Crystal record: Ag3Br2Cl3 (Cm)

This crystal was built from Ag3Cl5 (P-1; itself a constructed crystal) by replacing 40% of the Cl by Br in an ordered pattern.

Method
VASP relaxed the cell in r2SCAN, with PBE PAW potentials (Cl, Br, Ag), a 450 eV cutoff, Gaussian smearing of 0.1 eV. That geometry also served for the hybrid HSE06 (VASP). A copy was also relaxed with PBEsol (VASP) and the machine-learned potential PET-OMat-S.

Computing times, on virtual CPUs of a shared Intel Xeon server
Method | k-points | One run
r2SCAN (VASP) | 8×8×8 | not given
r2SCAN (GPAW) | 8×8×8 | 8.7 min on 8 CPUs
PBEsol (VASP) | 8×8×8 | not given
TM (VASP) | 8×8×8 | not given
HSE06 (VASP) | 6×6×6 | not given
PET-OMat-S | n/a | under 1 s on 1 CPU
One run is the wall time to compute the 8-atom cell from scratch, at fixed geometry with those k-points, plus any analysis of its bands, orbitals and charges, which differs between methods. HSE06 (VASP) takes its exact exchange from every second k-point along each axis.

The formation energy's elemental references include the Br2 molecule. HSE06 tends to make a metal's bands too wide and its moments too large, so a GGA is often nearer to measurement. The density of states is a broadened average over interpolated bands, and can be 20% or more from the value at the Fermi level itself.

Structure
Monoclinic, Cm (No. 8), with a = 11.497 Å, b = 6.196 Å, c = 8.036 Å, β = 134.3°
Cl 2a (1/2, 0, 0.995), 2a (0.8938, 0, 0.600), 2a (0.3101, 0, 0.220)
Br 2a (0.0953, 0, 0.393), 2a (0.6991, 0, 0.804)
Ag 2a (0.0047, 0, 0.995), 2a (0.5954, 0, 0.384), 2a (0.4015, 0, 0.609)

Properties
Formation energy (eV/atom): r2SCAN gives −0.538, PBEsol gives −0.420, PET-OMat-S gives −0.522
Volume per atom (Å³): r2SCAN gives 25.60, PBEsol gives 24.64, PET-OMat-S gives 28.35
Bulk modulus (GPa): PET-OMat-S gives 12
Density of states within 0.4 eV of E_F (states/eV per atom): r2SCAN gives 0.40, HSE06 gives 0.26, PBEsol gives 0.40

It has no band gap in r2SCAN, and the states at the Fermi level are mainly Ag d and Br p. It has none in HSE06 either. The tight-binding model GFN1-xTB has no result, as it relaxes the crystal to another structure.

Stability
At 0 K, PET-OMat-S finds no imaginary vibration in a supercell of 64 atoms.